Relaxed structures: P63/mmc MoS2(0001) on F-43m AlAs(111)A

7 cells of MoS2(0001) on 4 of AlAs(111)A, with [1-540] along [10-1]; the film is strained by −4.6% and −4.6% in the plane and +2.7% along its normal. The learned potential PET-MAD placed the film on the substrate, for up to three pairs of terminations. DFT then relaxed up to 6 Å on each side of the interface, with the rest of the substrate held and the rest of the film rigid, and the same atoms of each slab alone.

The interface (28 Al, 28 As, 28 Mo and 56 S atoms), relaxed in r2SCAN+rVV10:
140
Lattice="8.0146 0 0 4.0073 6.9409 0 0 0 60.48" pbc="T T F"
Al 8.012 4.636 7.296
As 4.006 2.316 8.06
As 8.014 2.434 8.293
As 6.104 5.73 8.296
As 9.919 5.732 8.294
Al 8.009 0.007 8.797
Al 4.006 0.179 9.182
Al 2.153 3.388 9.179
Al 5.858 3.384 9.179
As 0 0 11.375
As 4.008 0.005 11.607
As 2.009 3.467 11.605
As 6.006 3.466 11.605
Al 2.004 1.157 12.354
Al 6.011 1.157 12.354
Al 4.007 4.627 12.354
Al 8.015 4.627 12.354
As 2.004 1.157 14.808
As 6.011 1.157 14.808
As 4.007 4.627 14.808
As 8.015 4.627 14.808
Al 4.007 2.314 15.626
Al 8.015 2.314 15.626
Al 6.011 5.784 15.626
Al 10.018 5.784 15.626
As 4.007 2.314 18.08
As 8.015 2.314 18.08
As 6.011 5.784 18.08
As 10.018 5.784 18.08
Al 0 0 18.898
Al 4.007 0 18.898
Al 2.004 3.47 18.898
Al 6.011 3.47 18.898
As 0 0 21.352
As 4.007 0 21.352
As 2.004 3.47 21.352
As 6.011 3.47 21.352
Al 2.004 1.157 22.17
Al 6.011 1.157 22.17
Al 4.007 4.627 22.17
Al 8.015 4.627 22.17
As 1.999 1.14 24.616
As 6.027 1.158 24.616
As 4.001 4.636 24.615
As 8.02 4.627 24.623
Al 4.009 2.312 25.383
Al 8.029 2.31 25.48
Al 6.005 5.773 25.481
Al 10.023 5.796 25.483
As 8.038 2.05 27.943
As 4.004 2.309 27.887
As 5.776 5.888 27.946
As 10.269 5.951 27.948
Al 6.175 3.534 28.08
Al 9.878 3.589 28.077
Al 8.007 6.756 28.068
S 6.284 0.324 31.198
S 1.136 1.295 31.196
S 3.99 2.295 31.231
S 6.835 3.292 31.189
S 9.721 4.263 31.188
S 4.552 5.269 31.197
S 7.438 6.276 31.191
Mo 2.847 0.974 32.816
Mo 5.708 1.967 32.816
Mo 8.567 2.954 32.795
Mo 3.418 3.949 32.815
Mo 6.28 4.947 32.797
Mo 9.15 5.931 32.796
Mo 12.006 6.924 32.802
S 6.282 0.308 34.411
S 1.123 1.307 34.411
S 3.991 2.296 34.425
S 6.855 3.296 34.406
S 9.708 4.275 34.406
S 4.567 5.274 34.411
S 7.432 6.258 34.407
S 2.853 0.972 37.505
S 5.715 1.964 37.505
S 8.577 2.955 37.505
S 3.425 3.947 37.505
S 6.287 4.938 37.505
S 9.15 5.93 37.505
S 3.997 6.921 37.505
Mo 6.287 0.311 39.105
Mo 1.135 1.302 39.105
Mo 3.997 2.294 39.105
Mo 6.86 3.285 39.105
Mo 9.722 4.277 39.105
Mo 4.57 5.268 39.105
Mo 7.432 6.26 39.105
S 2.853 0.973 40.706
S 5.715 1.964 40.706
S 8.578 2.956 40.706
S 3.425 3.947 40.706
S 6.288 4.939 40.706
S 9.15 5.931 40.706
S 3.998 6.922 40.706
S 6.288 0.309 43.878
S 1.136 1.3 43.878
S 3.998 2.292 43.878
S 6.86 3.283 43.878
S 9.723 4.275 43.878
S 4.571 5.266 43.878
S 7.433 6.258 43.878
Mo 2.854 0.969 45.477
Mo 5.716 1.961 45.477
Mo 8.579 2.952 45.477
Mo 3.426 3.944 45.477
Mo 6.289 4.936 45.477
Mo 9.151 5.927 45.477
Mo 3.999 6.919 45.477
S 6.289 0.308 47.078
S 1.137 1.3 47.078
S 3.999 2.291 47.078
S 6.861 3.283 47.078
S 9.724 4.274 47.078
S 4.571 5.266 47.078
S 7.434 6.258 47.078
S 2.844 0.964 50.121
S 5.706 1.955 50.121
S 8.569 2.947 50.121
S 3.416 3.938 50.121
S 6.279 4.93 50.121
S 9.141 5.922 50.121
S 12.003 6.913 50.121
Mo 6.278 0.301 51.723
Mo 1.126 1.293 51.723
Mo 3.988 2.284 51.723
Mo 6.851 3.276 51.723
Mo 9.713 4.267 51.723
Mo 4.561 5.259 51.723
Mo 7.423 6.25 51.723
S 2.845 0.964 53.326
S 5.707 1.956 53.326
S 8.57 2.947 53.326
S 3.417 3.939 53.326
S 6.28 4.931 53.326
S 9.142 5.922 53.326
S 12.004 6.914 53.326

The strained slab of P63/mmc MoS2(0001) alone (28 Mo and 56 S atoms), relaxed in r2SCAN+rVV10:
84
Lattice="8.0146 0 0 4.0073 6.9409 0 0 0 35.84" pbc="T T F"
S 6.274 0.306 6.845
S 1.122 1.297 6.845
S 3.984 2.288 6.845
S 6.846 3.28 6.845
S 9.709 4.271 6.845
S 4.556 5.263 6.845
S 7.419 6.255 6.845
Mo 2.84 0.968 8.449
Mo 5.702 1.959 8.449
Mo 8.565 2.951 8.449
Mo 3.413 3.942 8.449
Mo 6.275 4.934 8.449
Mo 9.137 5.926 8.449
Mo 12 6.917 8.449
S 6.274 0.305 10.055
S 1.122 1.297 10.055
S 3.984 2.289 10.055
S 6.847 3.28 10.055
S 9.709 4.272 10.055
S 4.556 5.263 10.055
S 7.419 6.255 10.055
S 2.837 0.959 13.133
S 5.7 1.951 13.133
S 8.562 2.942 13.133
S 3.41 3.934 13.133
S 6.272 4.925 13.133
S 9.134 5.917 13.133
S 11.997 6.908 13.133
Mo 6.272 0.298 14.733
Mo 1.12 1.289 14.733
Mo 3.982 2.281 14.733
Mo 6.844 3.272 14.733
Mo 9.707 4.264 14.733
Mo 4.554 5.255 14.733
Mo 7.417 6.247 14.733
S 2.838 0.96 16.334
S 5.7 1.951 16.334
S 8.562 2.943 16.334
S 3.41 3.935 16.334
S 6.272 4.926 16.334
S 9.135 5.918 16.334
S 11.997 6.909 16.334
S 6.273 0.296 19.506
S 1.12 1.287 19.506
S 3.983 2.279 19.506
S 6.845 3.27 19.506
S 9.707 4.262 19.506
S 4.555 5.253 19.506
S 7.418 6.245 19.506
Mo 2.839 0.956 21.106
Mo 5.701 1.948 21.106
Mo 8.563 2.939 21.106
Mo 3.411 3.931 21.106
Mo 6.274 4.923 21.106
Mo 9.136 5.914 21.106
Mo 11.998 6.906 21.106
S 6.274 0.295 22.706
S 1.121 1.287 22.706
S 3.984 2.278 22.706
S 6.846 3.27 22.706
S 9.708 4.261 22.706
S 4.556 5.253 22.706
S 7.419 6.245 22.706
S 2.829 0.951 25.749
S 5.691 1.942 25.749
S 8.553 2.934 25.749
S 3.401 3.925 25.749
S 6.264 4.917 25.749
S 9.126 5.909 25.749
S 11.988 6.9 25.749
Mo 6.263 0.288 27.351
Mo 1.111 1.28 27.351
Mo 3.973 2.271 27.351
Mo 6.836 3.263 27.351
Mo 9.698 4.254 27.351
Mo 4.546 5.246 27.351
Mo 7.408 6.237 27.351
S 2.83 0.951 28.955
S 5.692 1.943 28.955
S 8.554 2.934 28.955
S 3.402 3.926 28.955
S 6.264 4.918 28.955
S 9.127 5.909 28.955
S 11.989 6.901 28.955

The interface (28 Al, 28 As, 28 Mo and 56 S atoms), relaxed in r2SCAN+rVV10:
140
Lattice="8.0146 0 0 4.0073 6.9409 0 0 0 60.48" pbc="T T F"
As 4.052 2.343 6.98
As 7.966 2.342 6.981
As 6.01 5.733 6.98
Al 6.008 3.475 8.029
Al 0.438 0.255 8.058
Al 3.571 0.254 8.058
Al 2.001 2.975 8.055
As 6.01 3.473 10.491
As 10.016 3.497 10.46
As 8.032 6.933 10.464
As 12.004 6.933 10.464
Al 2.002 1.162 11.285
Al 6.01 1.178 11.279
Al 4.021 4.622 11.28
Al 7.997 4.621 11.28
As 2.004 1.157 13.743
As 6.011 1.157 13.743
As 4.007 4.627 13.743
As 8.015 4.627 13.743
Al 4.007 2.314 14.561
Al 8.015 2.314 14.561
Al 6.011 5.784 14.561
Al 10.018 5.784 14.561
As 4.007 2.314 17.014
As 8.015 2.314 17.014
As 6.011 5.784 17.014
As 10.018 5.784 17.014
Al 0 0 17.832
Al 4.007 0 17.832
Al 2.004 3.47 17.832
Al 6.011 3.47 17.832
As 0 0 20.286
As 4.007 0 20.286
As 2.004 3.47 20.286
As 6.011 3.47 20.286
Al 2.004 1.157 21.104
Al 6.011 1.157 21.104
Al 4.007 4.627 21.104
Al 8.015 4.627 21.104
As 2.004 1.157 23.558
As 6.011 1.157 23.558
As 4.007 4.627 23.558
As 8.015 4.627 23.558
Al 6.009 5.782 23.985
Al 4.044 2.313 24.484
Al 8.001 2.309 24.479
Al 10.033 5.82 24.485
As 6.118 5.874 26.264
As 4.202 2.388 27.054
As 8.03 2.358 27.061
As 10.148 5.957 27.058
Al 2.106 3.557 27.253
Al 7.823 6.871 27.686
Al 6.154 3.993 27.78
Al 4.495 6.862 27.761
As 6.242 5.987 29.467
S 7.347 0.456 32.198
S 2.189 1.447 32.199
S 5.053 2.448 32.208
S 7.918 3.438 32.196
S 2.774 4.421 32.211
S 8.492 6.405 32.198
S 5.603 5.391 32.265
Mo 1.048 0.124 33.816
Mo 3.91 1.116 33.806
Mo 6.774 2.112 33.807
Mo 9.633 3.104 33.811
Mo 4.476 4.084 33.849
Mo 7.342 5.087 33.814
Mo 10.21 6.077 33.813
S 7.346 0.461 35.417
S 2.195 1.45 35.414
S 5.06 2.423 35.426
S 7.916 3.432 35.415
S 2.751 4.425 35.429
S 5.631 5.418 35.438
S 8.49 6.409 35.415
S 5.642 0.822 38.683
S 8.505 1.814 38.683
S 3.353 2.805 38.683
S 6.215 3.797 38.683
S 9.077 4.789 38.683
S 3.925 5.78 38.683
S 6.787 6.772 38.683
Mo 1.062 0.161 40.283
Mo 3.925 1.153 40.283
Mo 6.787 2.144 40.283
Mo 9.65 3.136 40.283
Mo 4.497 4.127 40.283
Mo 7.36 5.119 40.283
Mo 10.222 6.11 40.283
S 5.643 0.823 41.884
S 8.505 1.815 41.884
S 3.353 2.806 41.884
S 6.215 3.798 41.884
S 9.078 4.789 41.884
S 3.925 5.781 41.884
S 6.788 6.773 41.884
S 1.063 0.159 45.055
S 3.925 1.151 45.055
S 6.788 2.142 45.055
S 9.65 3.134 45.055
S 4.498 4.125 45.055
S 7.36 5.117 45.055
S 10.223 6.108 45.055
Mo 5.644 0.82 46.655
Mo 8.506 1.811 46.655
Mo 3.354 2.803 46.655
Mo 6.216 3.794 46.655
Mo 9.079 4.786 46.655
Mo 3.926 5.777 46.655
Mo 6.789 6.769 46.655
S 1.064 0.159 48.255
S 3.926 1.15 48.255
S 6.789 2.142 48.255
S 9.651 3.133 48.255
S 4.499 4.125 48.255
S 7.361 5.117 48.255
S 10.224 6.108 48.255
S 5.634 0.814 51.298
S 8.496 1.806 51.298
S 3.344 2.797 51.298
S 6.206 3.789 51.298
S 9.069 4.78 51.298
S 3.916 5.772 51.298
S 6.779 6.764 51.298
Mo 1.054 0.152 52.9
Mo 3.916 1.143 52.9
Mo 6.778 2.135 52.9
Mo 9.641 3.126 52.9
Mo 4.488 4.118 52.9
Mo 7.351 5.109 52.9
Mo 10.213 6.101 52.9
S 5.635 0.815 54.504
S 8.497 1.806 54.504
S 3.345 2.798 54.504
S 6.207 3.789 54.504
S 9.07 4.781 54.504
S 3.917 5.772 54.504
S 6.78 6.764 54.504
